Relaxed surfaces of PtZn2Ta4 (P6/mmm)

Miller indices refer to the conventional cell with roughly a = 8.8 Å, c = 5.1 Å. A slab's termination, or an adsorbate's site, needn't be the most stable one. Unless it was free, the lattice is the bulk crystal's, which may come from another functional.

A (10-10) slab (6 Pt, 24 Ta and 12 Zn atoms), relaxed in r2SCAN with the first 14 atoms held:
42
Lattice="5.1126 0 0 0 8.7592 0 0 0 28.825" pbc="T T F"
Pt 0 2.19 12.489
Pt 0 6.569 12.489
Zn 0 0 13.789
Ta 2.556 1.459 13.755
Ta 1.315 4.38 13.753
Ta 3.798 4.38 13.753
Ta 2.556 7.3 13.755
Zn 0 2.159 15.036
Zn 0 6.6 15.036
Ta 1.344 0 16.282
Ta 3.769 0 16.282
Ta 2.556 2.918 16.282
Pt 0 4.38 16.282
Ta 2.556 5.841 16.282
Zn 0 2.246 7.445
Zn 0 6.513 7.445
Pt 0 0 8.621
Ta 1.32 4.38 8.736
Ta 3.792 4.38 8.736
Ta 2.556 1.468 8.799
Ta 2.556 7.291 8.799
Zn 0 2.202 9.963
Zn 0 6.557 9.963
Ta 1.321 0 11.185
Ta 3.791 0 11.185
Ta 2.556 2.9 11.203
Zn 0 4.38 11.195
Ta 2.556 5.859 11.203
Zn 0 2.173 17.587
Zn 0 6.586 17.587
Zn 0 0 18.731
Ta 2.556 1.475 18.782
Ta 1.328 4.38 18.79
Ta 3.784 4.38 18.79
Ta 2.556 7.284 18.782
Pt 0 2.194 20.28
Pt 0 6.566 20.28
Ta 1.333 0 21.128
Ta 3.779 0 21.128
Ta 2.556 2.909 21.05
Ta 2.556 5.851 21.05
Zn 0 4.38 21.436

A (10-10) slab (6 Pt, 24 Ta and 12 Zn atoms), relaxed in r2SCAN with the first 16 atoms held:
42
Lattice="5.1126 0 0 0 8.7592 0 0 0 30.0714" pbc="T T F"
Pt 0 2.19 12.489
Pt 0 6.569 12.489
Zn 0 0 13.789
Ta 2.556 1.459 13.755
Ta 1.315 4.38 13.753
Ta 3.798 4.38 13.753
Ta 2.556 7.3 13.755
Zn 0 2.159 15.036
Zn 0 6.6 15.036
Ta 1.344 0 16.282
Ta 3.769 0 16.282
Ta 2.556 2.918 16.282
Pt 0 4.38 16.282
Ta 2.556 5.841 16.282
Zn 0 2.159 17.528
Zn 0 6.6 17.528
Zn 0 2.234 7.489
Pt 0 8.732 8.699
Ta 2.556 1.513 8.809
Ta 1.341 4.35 8.767
Ta 3.772 4.35 8.767
Ta 2.556 7.354 8.871
Zn 0 6.517 9.853
Zn 0 2.192 9.981
Ta 2.556 2.9 11.21
Zn 0 4.391 11.208
Ta 2.556 5.855 11.197
Ta 1.319 8.742 11.228
Ta 3.793 8.742 11.228
Zn 0 0.035 18.749
Ta 2.556 1.484 18.804
Ta 1.321 4.373 18.81
Ta 3.792 4.373 18.81
Ta 2.556 7.273 18.804
Pt 0 6.555 20.061
Pt 0 2.208 20.287
Ta 2.556 2.935 21.081
Ta 2.556 5.834 21.151
Ta 1.311 8.735 21.183
Ta 3.802 8.735 21.183
Zn 0 4.405 21.528
Zn 0 6.748 22.653

A (0001) slab (9 Pt, 36 Ta and 18 Zn atoms), relaxed in r2SCAN with the first 21 atoms held:
63
Lattice="8.7592 0 0 -4.3796 7.5857 0 0 0 28.9228" pbc="T T F"
Ta 0 0 12.591
Ta 4.38 2.529 12.563
Ta 0 5.057 12.563
Ta 2.918 0 13.804
Ta 5.841 0 13.804
Ta -1.459 2.527 13.804
Ta 1.459 2.527 13.804
Ta -2.92 5.058 13.804
Ta 2.92 5.058 13.804
Ta 0 0 15.017
Ta 4.38 2.529 15.045
Ta 0 5.057 15.045
Pt 4.38 0 16.36
Zn 2.159 1.246 16.36
Zn 6.6 1.246 16.36
Zn 0 2.493 16.36
Pt -2.19 3.793 16.36
Pt 2.19 3.793 16.36
Zn 4.38 5.093 16.36
Zn -2.221 6.339 16.36
Zn 2.221 6.339 16.36
Ta 0 0 7.453
Ta 4.38 2.529 7.53
Ta 0 5.057 7.53
Ta 2.909 0 8.743
Ta 5.85 0 8.743
Ta -1.455 2.52 8.743
Ta 1.455 2.52 8.743
Ta -2.925 5.066 8.743
Ta 2.925 5.066 8.743
Ta 0 0 9.837
Ta 4.38 2.529 9.931
Ta 0 5.057 9.931
Pt 4.38 0 11.26
Zn 2.156 1.245 11.266
Zn 6.603 1.245 11.266
Zn 0 2.49 11.266
Pt -2.19 3.793 11.26
Pt 2.19 3.793 11.26
Zn 4.38 5.096 11.266
Zn -2.224 6.341 11.266
Zn 2.224 6.341 11.266
Ta 0 0 17.722
Ta 4.38 2.529 17.712
Ta 0 5.057 17.712
Ta 2.887 0 18.854
Ta 5.872 0 18.854
Ta -1.444 2.5 18.854
Ta 1.444 2.5 18.854
Ta -2.936 5.085 18.854
Ta 2.936 5.085 18.854
Ta 0 0 20.193
Ta 4.38 2.529 20.267
Ta 0 5.057 20.267
Pt 4.38 0 21.207
Pt -2.19 3.793 21.207
Pt 2.19 3.793 21.207
Zn 2.149 1.241 21.407
Zn 6.611 1.241 21.407
Zn 0 2.481 21.407
Zn 4.38 5.105 21.407
Zn -2.231 6.345 21.407
Zn 2.231 6.345 21.407

A (11-20) slab (9 Pt, 36 Ta and 18 Zn atoms), relaxed in r2SCAN with the first 21 atoms held:
63
Lattice="5.1126 0 0 0 15.1714 0 0 0 26.5797" pbc="T T F"
Ta 2.556 0 11.832
Ta 2.556 5.058 11.83
Ta 2.556 10.113 11.83
Zn 0 6.339 12.529
Zn 0 8.832 12.529
Zn 0 1.246 12.591
Pt 0 3.793 12.56
Pt 0 11.379 12.56
Zn 0 13.925 12.591
Ta 2.556 2.527 13.291
Ta 2.556 7.586 13.289
Ta 2.556 12.644 13.291
Ta 1.344 0 14.75
Ta 3.769 0 14.75
Zn 0 2.493 14.75
Ta 1.315 5.057 14.75
Ta 3.798 5.057 14.75
Pt 0 7.586 14.75
Ta 1.315 10.114 14.75
Ta 3.798 10.114 14.75
Zn 0 12.679 14.75
Ta 2.556 2.637 7.807
Ta 2.556 7.586 7.824
Ta 2.556 12.534 7.807
Zn 0 1.212 8.046
Zn 0 6.282 8.032
Zn 0 8.889 8.032
Zn 0 13.959 8.046
Pt 0 3.716 8.185
Pt 0 11.456 8.185
Ta 2.556 0 8.923
Ta 2.556 5.109 8.943
Ta 2.556 10.063 8.943
Ta 1.339 7.586 10.345
Ta 3.774 7.586 10.345
Pt 0 0 10.352
Ta 1.317 2.518 10.374
Ta 3.795 2.518 10.374
Zn 0 5.103 10.359
Zn 0 10.068 10.359
Ta 1.317 12.653 10.374
Ta 3.795 12.653 10.374
Ta 2.556 2.539 16.212
Ta 2.556 7.586 16.227
Ta 2.556 12.633 16.212
Zn 0 1.235 16.862
Zn 0 13.936 16.862
Pt 0 3.816 16.962
Zn 0 6.319 16.959
Zn 0 8.853 16.959
Pt 0 11.355 16.962
Ta 2.556 0 17.838
Ta 2.556 5.043 17.761
Ta 2.556 10.128 17.761
Ta 1.287 2.489 18.963
Ta 3.825 2.489 18.963
Ta 1.329 7.586 18.988
Ta 3.784 7.586 18.988
Ta 1.287 12.682 18.963
Ta 3.825 12.682 18.963
Pt 0 0 19.114
Zn 0 5.064 19.307
Zn 0 10.108 19.307

A (10-11) slab (9 Pt, 36 Ta and 18 Zn atoms), relaxed in r2SCAN with the first 23 atoms held:
63
Lattice="8.7592 0 0 4.3796 9.1478 0 0 0 27.2961" pbc="T T F"
Ta 4.38 5.689 11.367
Pt 4.38 2.857 11.69
Ta 4.38 0.026 12.012
Zn 2.159 1.824 12.386
Zn 6.6 1.824 12.386
Ta 7.3 6.382 12.397
Ta 10.218 6.382 12.397
Ta 8.759 3.608 12.804
Zn 8.759 0.79 13.083
Ta 4.38 7.077 13.425
Ta 2.918 4.286 13.809
Ta 5.841 4.286 13.809
Pt 6.569 8.86 13.809
Pt 10.949 8.86 13.809
Ta 4.38 1.496 14.193
Zn 8.759 7.782 14.536
Ta 8.759 4.964 14.815
Ta 1.459 2.19 15.222
Ta 7.3 2.19 15.222
Zn 6.6 6.748 15.233
Zn 10.918 6.748 15.233
Ta 4.38 8.547 15.607
Pt 4.38 5.715 15.929
Pt 4.38 0.367 7.896
Ta 8.759 6.09 7.904
Zn 6.545 8.187 8.159
Zn 10.973 8.187 8.159
Ta 7.451 3.463 8.422
Ta 10.067 3.463 8.422
Ta 8.759 0.735 8.519
Zn 4.38 7.1 8.878
Ta 4.38 4.077 9.233
Pt 6.555 5.907 9.372
Pt 10.963 5.907 9.372
Ta 2.769 1.471 9.614
Ta 5.991 1.471 9.614
Ta 8.759 7.783 9.902
Zn 8.759 5.006 10.436
Ta 8.759 2.078 10.603
Ta 5.826 8.503 11.004
Ta 11.693 8.503 11.004
Zn 2.164 3.942 11.065
Zn 6.595 3.942 11.065
Ta 4.38 2.878 16.306
Ta 2.927 0.061 16.634
Ta 5.833 0.061 16.634
Zn 6.597 4.643 16.554
Zn 10.922 4.643 16.554
Ta 8.759 6.506 17.026
Zn 8.759 3.561 17.179
Ta 8.759 0.752 17.713
Ta 5.918 7.148 17.979
Ta 11.6 7.148 17.979
Pt 2.206 2.671 18.226
Pt 6.554 2.671 18.226
Ta 4.38 4.594 18.379
Zn 4.38 1.483 18.807
Ta 8.759 7.857 19.102
Ta 7.454 5.132 19.182
Ta 10.064 5.132 19.182
Zn 2.114 0.341 19.388
Zn 6.645 0.341 19.388
Ta 8.759 2.502 19.694

A (22-41) slab (18 Pt, 72 Ta and 36 Zn atoms), relaxed in r2SCAN:
126
Lattice="13.464 0 0 4.9164 12.5343 0 0 0 26.0227" pbc="T T F"
Ta 2.392 1.631 7.687
Ta 13.139 6.1 7.721
Ta 10.477 10.004 7.721
Zn 5.261 0.548 7.761
Zn 2.431 4.697 7.761
Zn 12.303 0.719 7.869
Ta 7.691 2.248 7.891
Zn 9.298 4.789 7.932
Ta 4.902 6.339 7.891
Zn 7.853 6.907 7.932
Pt 13.039 8.892 7.948
Ta 15.344 10.464 7.93
Zn 5.162 11.191 7.869
Pt 10.79 2.703 8.109
Pt 6.457 9.058 8.109
Ta 4.774 3.255 8.44
Ta 13.525 3.156 8.511
Ta 15.385 7.433 8.54
Ta 7.876 11.439 8.511
Ta 12.538 11.609 8.54
Ta 10.693 7.292 8.576
Ta 6.702 4.57 9.329
Ta 9.538 0.473 9.37
Ta 3.923 8.706 9.37
Ta 11.627 4.848 9.712
Ta 8.758 9.054 9.712
Ta 1.038 0.708 9.796
Pt 16.919 11.538 9.793
Zn 3.89 1.142 9.978
Zn 2.484 3.204 9.978
Zn 9.156 3.27 9.99
Pt 14.534 5.293 9.998
Zn 6.387 7.33 9.99
Pt 10.235 11.598 9.998
Zn 13.081 7.425 10.119
Zn 11.688 9.466 10.119
Ta 6.727 1.55 10.264
Ta 3.899 5.696 10.264
Ta 14.518 9.901 10.317
Ta 8.815 6.011 10.443
Ta 11.633 1.74 10.518
Ta 5.867 10.194 10.518
Ta 13.477 3.081 11.548
Ta 7.789 11.422 11.548
Ta 4.878 3.327 11.607
Ta 10.62 7.242 11.568
Ta 15.532 7.506 11.679
Ta 12.66 11.719 11.679
Zn 7.76 3.796 11.926
Zn 6.368 5.838 11.926
Zn 16.934 10.051 11.942
Zn 15.54 12.094 11.942
Pt 9.194 1.67 11.955
Zn 13.063 5.875 12.043
Pt 4.912 7.949 11.955
Zn 10.239 10.016 12.043
Pt 2.485 1.695 12.072
Ta 0.041 0.028 12.317
Ta 10.677 4.247 12.335
Ta 7.852 8.389 12.335
Ta 4.874 0.263 12.54
Ta 2.025 4.441 12.54
Ta 12.646 8.624 12.602
Ta 14.534 9.911 13.421
Ta 6.775 1.56 13.483
Ta 3.926 5.737 13.483
Ta 11.586 1.753 13.687
Ta 8.758 5.973 13.706
Ta 5.863 10.146 13.687
Zn 9.201 0.126 13.979
Pt 6.314 4.306 13.951
Zn 3.477 8.519 13.979
Zn 2.432 0.163 14.097
Zn 1.039 2.204 14.097
Pt 13.07 4.33 14.067
Zn 11.639 6.44 14.081
Zn 10.246 8.484 14.081
Pt 8.803 10.586 14.067
Ta 14.52 6.816 14.344
Ta 11.647 11.028 14.344
Ta 3.921 2.674 14.416
Ta 8.786 2.92 14.474
Ta 5.926 7.113 14.474
Ta 16.56 11.293 14.455
Ta 10.631 4.261 15.504
Ta 7.848 8.341 15.504
Ta 18.365 12.524 15.579
Ta 12.661 8.634 15.706
Ta 4.9 0.304 15.759
Ta 2.072 4.451 15.759
Zn 15.491 9.069 15.903
Zn 14.099 11.11 15.903
Pt 7.729 0.707 16.024
Zn 13.107 2.731 16.033
Zn 6.316 2.796 16.045
Zn 4.909 4.858 16.045
Pt 3.481 6.937 16.024
Zn 7.328 11.205 16.033
Ta 7.761 5.293 16.226
Pt 10.261 6.997 16.23
Ta 10.637 1.153 16.311
Ta 4.957 9.481 16.311
Ta 2.097 1.43 16.693
Ta 12.726 5.528 16.653
Ta 9.793 9.828 16.653
Ta 16.486 11.243 17.446
Ta 8.738 2.845 17.512
Ta 14.642 6.926 17.483
Ta 5.839 7.096 17.512
Ta 11.794 11.102 17.483
Ta 4.026 2.745 17.582
Pt 11.473 3.297 17.913
Pt 7.259 9.477 17.913
Zn 12.966 1.212 18.09
Ta 14.572 3.752 18.131
Ta 11.835 8.071 18.093
Pt 14.14 9.643 18.075
Zn 5.863 11.628 18.09
Ta 8.814 12.196 18.131
Zn 9.96 5.281 18.153
Zn 8.553 7.344 18.153
Zn 6.368 1.303 18.262
Ta 6.407 4.369 18.336
Zn 3.538 5.453 18.262
Ta 16.703 8.531 18.301
Ta 14.041 12.434 18.301

A (10-12) slab (15 Pt, 60 Ta and 30 Zn atoms), relaxed in r2SCAN:
105
Lattice="8.7592 0 0 0 16.0097 0 0 0 27.0123" pbc="T T F"
Ta 8.745 0.215 7.589
Pt 2.192 12.774 7.857
Zn 4.379 11.313 8.023
Ta 1.308 2.922 8.087
Ta 7.444 2.933 8.077
Ta 8.754 5.871 8.253
Zn 2.191 10.101 8.303
Zn 6.545 10.1 8.398
Ta 4.581 14.102 8.351
Ta 2.816 0.762 8.828
Ta 5.96 0.766 8.828
Pt 8.748 8.846 8.782
Ta 4.361 3.426 8.995
Zn 2.196 7.636 9.079
Zn 6.53 7.643 9.074
Ta 8.74 11.673 9.082
Pt 2.193 5.115 9.548
Pt 6.551 5.117 9.543
Zn 4.369 6.419 9.499
Ta 1.413 14.523 9.604
Ta 7.288 14.495 9.637
Ta 4.349 9.251 9.839
Ta 8.752 1.117 9.872
Ta 2.923 12.064 10.349
Ta 5.86 12.097 10.291
Zn 8.752 3.995 10.368
Ta 8.753 6.776 10.676
Ta 4.394 14.831 10.691
Zn 2.157 2.818 10.767
Zn 6.588 2.826 10.771
Pt 4.374 1.603 11.062
Ta 1.485 9.67 11.055
Ta 7.301 9.684 11.073
Ta 4.371 4.415 11.47
Ta 0.005 12.419 11.455
Zn 2.16 0.458 11.631
Zn 6.596 0.47 11.63
Ta 5.823 7.265 11.836
Ta 2.922 7.253 11.857
Zn 0.004 15.291 12.044
Ta 4.389 10.018 12.187
Pt 2.199 14.023 12.337
Ta -0.001 2.074 12.381
Pt 6.573 14.046 12.357
Ta 1.475 4.871 12.592
Ta 7.267 4.886 12.589
Zn 4.389 12.805 12.755
Ta 0.007 7.674 13.02
Zn 2.228 11.623 13.136
Zn 6.535 11.633 13.129
Ta 4.377 15.645 13.207
Ta 2.939 2.449 13.506
Ta 5.81 2.449 13.506
Pt 8.752 10.454 13.506
Ta 4.377 5.263 13.806
Zn 2.228 9.285 13.876
Zn 6.535 9.275 13.883
Ta 0.007 13.234 13.992
Zn 4.389 8.103 14.258
Ta 1.475 0.028 14.421
Ta 7.267 0.012 14.424
Ta -0.001 2.824 14.631
Pt 2.199 6.884 14.675
Pt 6.573 6.862 14.656
Ta 4.389 10.89 14.825
Zn 0.004 5.617 14.969
Ta 5.823 13.643 15.177
Ta 2.922 13.654 15.155
Zn 2.16 4.44 15.382
Zn 6.596 4.428 15.382
Ta 4.371 0.483 15.542
Ta 0.005 8.489 15.557
Ta 7.301 11.224 15.939
Pt 4.374 3.296 15.95
Ta 1.485 11.238 15.957
Zn 2.157 2.08 16.245
Zn 6.588 2.072 16.241
Ta 4.394 6.077 16.322
Ta 8.753 14.132 16.337
Zn 8.752 0.903 16.644
Ta 2.923 8.844 16.663
Ta 5.86 8.811 16.721
Ta 8.752 3.781 17.14
Ta 4.349 11.656 17.174
Ta 1.413 6.384 17.408
Ta 7.288 6.413 17.375
Zn 4.369 14.489 17.513
Pt 2.193 15.793 17.464
Pt 6.551 15.79 17.47
Ta 8.74 9.235 17.93
Zn 2.196 13.271 17.934
Zn 6.53 13.264 17.938
Ta 4.361 1.472 18.018
Ta 2.816 4.136 18.184
Ta 5.96 4.132 18.184
Pt 8.748 12.062 18.23
Zn 6.545 10.807 18.614
Ta 4.581 6.805 18.661
Zn 2.191 10.807 18.709
Ta 8.754 15.037 18.759
Ta 1.308 1.976 18.926
Ta 7.444 1.966 18.935
Zn 4.379 9.594 18.989
Pt 2.192 8.133 19.156
Ta 8.745 4.683 19.424

A (11-22) slab (15 Pt, 60 Ta and 30 Zn atoms), relaxed in r2SCAN with the first 30 atoms held:
105
Lattice="10.1421 0 0 0 15.1714 0 0 0 25.9388" pbc="T T F"
Ta 5.126 2.527 11.13
Ta 5.128 7.586 11.129
Ta 5.126 12.644 11.13
Pt 8.937 0 11.866
Zn 8.937 5.093 11.866
Zn 8.937 10.078 11.866
Ta 2.606 2.527 12.601
Ta 2.604 7.586 12.602
Ta 2.606 12.644 12.601
Ta 4.477 0 12.913
Ta 4.492 5.057 12.937
Ta 4.492 10.114 12.937
Zn 7.019 1.246 12.985
Ta 9.6 2.529 13.001
Pt 7.046 3.793 12.969
Zn 7.073 6.339 12.954
Ta 9.614 7.586 13.026
Zn 7.073 8.832 12.954
Pt 7.046 11.379 12.969
Ta 9.6 12.643 13.001
Zn 7.019 13.925 12.985
Ta 1.346 0 13.337
Ta 1.344 5.058 13.338
Ta 1.344 10.113 13.338
Zn 5.155 2.493 14.073
Pt 5.155 7.586 14.073
Zn 5.155 12.679 14.073
Ta 8.964 0 14.81
Ta 8.965 5.058 14.809
Ta 8.965 10.113 14.809
Pt 6.744 0 7.874
Ta 10.003 2.527 8.445
Ta 10.003 12.644 8.445
Ta 1.67 0 8.49
Zn 4.5 1.251 8.538
Ta 6.968 2.747 8.539
Ta 7.091 7.586 8.499
Ta 10.042 7.586 8.456
Ta 6.968 12.425 8.539
Zn 4.5 13.921 8.538
Ta 1.71 5.066 8.55
Zn 4.521 6.358 8.581
Zn 4.521 8.813 8.581
Ta 1.71 10.105 8.55
Pt 4.559 3.871 8.693
Pt 4.559 11.3 8.693
Ta 8.96 5.085 9.035
Ta 8.96 10.087 9.035
Ta 9.085 0 9.054
Pt 2.444 7.586 9.437
Zn 2.548 2.486 9.495
Zn 2.548 12.685 9.495
Ta 6.431 5.102 10.318
Ta 6.431 10.069 10.318
Ta 6.418 0 10.439
Ta 3.224 0 10.722
Ta 8.233 2.544 10.719
Ta 8.228 7.586 10.661
Ta 8.233 12.628 10.719
Zn 0.76 1.258 10.824
Pt 0.723 3.787 10.805
Ta 3.192 5.072 10.77
Ta 3.192 10.099 10.77
Pt 0.723 11.384 10.805
Zn 0.76 13.913 10.824
Zn 0.692 6.347 10.872
Zn 0.692 8.824 10.872
Zn 3.25 1.24 15.078
Pt 3.222 3.795 15.131
Zn 3.211 6.327 15.116
Zn 3.211 8.844 15.116
Pt 3.222 11.376 15.131
Zn 3.25 13.932 15.078
Ta 0.743 2.525 15.175
Ta 5.833 5.065 15.203
Ta 0.772 7.586 15.171
Ta 5.833 10.107 15.203
Ta 0.743 12.647 15.175
Ta 5.846 0 15.264
Ta 7.666 2.549 15.523
Ta 7.666 12.623 15.523
Ta 7.642 7.586 15.577
Zn 1.406 5.104 16.417
Zn 1.406 10.068 16.417
Pt 1.487 0 16.517
Ta 5.145 2.545 16.91
Ta 5.112 7.586 16.891
Ta 5.145 12.626 16.91
Pt 9.552 3.761 17.294
Ta 7.124 5.199 17.315
Zn 9.61 6.371 17.328
Zn 9.61 8.801 17.328
Ta 7.124 9.973 17.315
Pt 9.552 11.41 17.294
Ta 7.022 0 17.42
Zn 9.555 1.241 17.386
Ta 2.213 2.523 17.377
Ta 2.286 7.586 17.403
Ta 2.213 12.648 17.377
Zn 9.555 13.931 17.386
Ta 4.059 0 17.47
Ta 4.093 5.084 17.505
Ta 4.093 10.087 17.505
Zn 7.473 2.589 18.322
Zn 7.473 12.583 18.322

A (30-31) slab (15 Pt, 60 Ta and 30 Zn atoms), relaxed in r2SCAN with the first 30 atoms held:
105
Lattice="8.7592 0 0 4.3796 17.1112 0 0 0 26.2969" pbc="T T F"
Ta 8.759 1.162 11.432
Ta 4.38 6.866 11.432
Ta 8.759 12.544 11.42
Zn 4.38 2.325 12.047
Zn 8.759 8.061 11.983
Pt 4.38 13.748 12.015
Ta 8.759 3.52 12.598
Ta 4.38 9.223 12.598
Ta 8.759 14.953 12.611
Ta 2.92 4.632 13.15
Ta 5.839 4.632 13.15
Pt 2.19 7.484 13.148
Pt 6.569 7.484 13.148
Ta 7.3 10.337 13.147
Ta 10.218 10.337 13.147
Zn 6.6 13.196 13.132
Zn 10.918 13.196 13.132
Ta 5.841 16.04 13.148
Ta 11.677 16.04 13.148
Zn 2.221 1.772 13.165
Zn 6.538 1.772 13.165
Ta 4.38 0.016 13.686
Ta 8.759 5.745 13.699
Ta 4.38 11.449 13.699
Zn 8.759 12.643 14.25
Pt 8.759 1.22 14.282
Zn 4.38 6.908 14.314
Ta 4.38 2.424 14.877
Ta 8.759 8.102 14.865
Ta 4.38 13.806 14.865
Zn 4.38 16.226 7.529
Ta 8.759 5.627 8.296
Ta 8.759 16.967 8.318
Ta 4.38 11.266 8.413
Zn 2.297 4.067 8.51
Zn 6.463 4.067 8.51
Zn 6.683 9.756 8.514
Zn 10.835 9.756 8.514
Pt 6.533 15.465 8.619
Pt 10.986 15.465 8.619
Ta 1.498 1.127 8.784
Ta 7.261 1.127 8.784
Ta 2.823 6.868 8.819
Ta 5.937 6.868 8.819
Ta 7.235 12.588 8.828
Ta 10.284 12.588 8.828
Ta 4.38 2.197 9.226
Ta 8.759 7.883 9.172
Ta 4.38 13.665 9.163
Zn 8.759 3.345 9.59
Pt 4.38 8.99 9.572
Zn 8.759 14.776 9.771
Ta 8.759 10.377 10.193
Ta 4.38 4.662 10.255
Ta 4.38 16.03 10.342
Ta 2.905 0.065 10.89
Ta 5.854 0.065 10.89
Pt 2.178 2.968 10.89
Pt 6.581 2.968 10.89
Ta 7.287 5.759 10.862
Ta 10.231 5.759 10.862
Zn 6.596 8.695 10.886
Zn 10.922 8.695 10.886
Ta 5.875 11.506 10.885
Ta 11.644 11.506 10.885
Zn 6.599 14.351 10.934
Zn 10.92 14.351 10.934
Zn 2.218 0.618 15.36
Zn 6.541 0.618 15.36
Ta 1.497 3.465 15.409
Ta 7.263 3.465 15.409
Zn 2.21 6.273 15.415
Zn 6.549 6.273 15.415
Ta 2.921 9.201 15.426
Ta 5.838 9.201 15.426
Pt 6.568 11.999 15.418
Pt 10.951 11.999 15.418
Ta 7.28 14.897 15.412
Ta 10.238 14.897 15.412
Ta 8.759 10.366 15.989
Ta 4.38 16.05 15.958
Ta 4.38 4.586 16.091
Zn 4.38 0.187 16.521
Zn 4.38 11.611 16.684
Pt 8.759 6.014 16.756
Ta 8.759 1.308 17.131
Ta 4.38 7.035 17.133
Ta 8.759 12.778 17.103
Ta 2.855 2.372 17.473
Ta 5.904 2.372 17.473
Ta 5.855 13.872 17.516
Ta 11.663 13.872 17.516
Ta 7.163 8.06 17.553
Ta 10.356 8.06 17.553
Pt 6.535 16.63 17.679
Pt 10.983 16.63 17.679
Zn 2.314 5.181 17.788
Zn 6.446 5.181 17.788
Zn 6.563 11.026 17.847
Zn 10.955 11.026 17.847
Ta 8.759 3.713 17.87
Ta 4.38 9.289 17.976
Ta 8.759 15.128 17.997
Pt 8.759 9.883 18.55
Zn 4.38 15.892 18.779

A (11-21) slab (12 Pt, 48 Ta and 24 Zn atoms), relaxed in r2SCAN:
84
Lattice="10.1421 0 0 -1.2051 10.0703 0 0 0 28.2516" pbc="T T F"
Zn 9.054 8.444 7.58
Zn 7.081 10.059 7.678
Pt 0.858 6.818 7.753
Ta 1.583 1.732 8.325
Ta 8.096 5.273 8.391
Ta 4.274 8.593 8.417
Ta 8.877 2.416 8.846
Ta 1.38 9.146 8.806
Zn 4.46 1.287 8.89
Zn 0.738 4.452 8.86
Ta 5.143 5.758 8.878
Pt 6.967 7.814 8.941
Ta 0.048 0.105 9.81
Ta 6.371 3.399 9.77
Ta 3.228 3.615 9.78
Ta 2.666 6.69 9.751
Ta 6.933 0.316 9.919
Ta -0.589 6.932 9.929
Zn 2.623 1.079 10.809
Zn 0.766 2.73 10.811
Pt 9.001 4.398 10.82
Pt 3.287 9.433 10.806
Zn 7.046 6.065 10.892
Zn 5.213 7.729 10.887
Ta 4.435 4.975 11.544
Ta 8.236 1.688 11.61
Ta 0.687 8.37 11.61
Ta 5.135 1.975 11.879
Ta 1.362 5.329 11.892
Ta 7.711 8.694 11.872
Pt 0.688 0.765 12.484
Zn 7.036 4.151 12.475
Zn 3.296 7.464 12.461
Ta 2.623 2.947 13.027
Ta 8.958 6.304 13.027
Ta 5.197 9.643 13.04
Ta 9.617 3.185 13.314
Ta 5.831 6.564 13.334
Ta 2.028 9.921 13.308
Pt 7.047 2.217 14.132
Zn 5.165 3.931 14.099
Zn 3.3 5.585 14.097
Pt 1.381 7.26 14.12
Zn 8.938 0.51 14.155
Zn -0.545 8.925 14.152
Ta 4.482 1.258 14.944
Ta 0.725 4.593 14.938
Ta 7.062 7.951 14.917
Ta 1.335 1.496 15.225
Ta 7.691 4.877 15.224
Ta 3.93 8.214 15.212
Zn 7.072 0.291 15.791
Pt 3.271 3.677 15.767
Zn -0.542 7.041 15.777
Ta 8.963 2.465 16.36
Ta 5.17 5.831 16.38
Ta 1.393 9.187 16.372
Ta 5.863 2.774 16.642
Ta 2.047 6.143 16.641
Ta 8.474 9.526 16.708
Pt 5.116 0.066 17.446
Zn 3.19 1.717 17.443
Zn 1.33 3.365 17.44
Pt -0.553 5.06 17.431
Zn 7.702 6.804 17.36
Zn 5.832 8.426 17.365
Ta 7.138 4.212 18.323
Ta 3.254 7.599 18.332
Ta 3.851 4.39 18.442
Ta 0.744 0.816 18.471
Ta 7.765 1.008 18.501
Ta 0.126 7.791 18.482
Pt 5.956 6.674 19.31
Ta 5.175 1.993 19.445
Zn 9.758 3.189 19.392
Ta 1.4 5.42 19.406
Ta 7.78 8.729 19.373
Zn 1.996 9.939 19.362
Ta 4.863 9.255 19.835
Ta 2.418 2.673 19.926
Ta 8.613 5.856 19.86
Pt 7.423 2.788 20.499
Zn 3.741 6.294 20.574
Zn 5.578 4.527 20.672
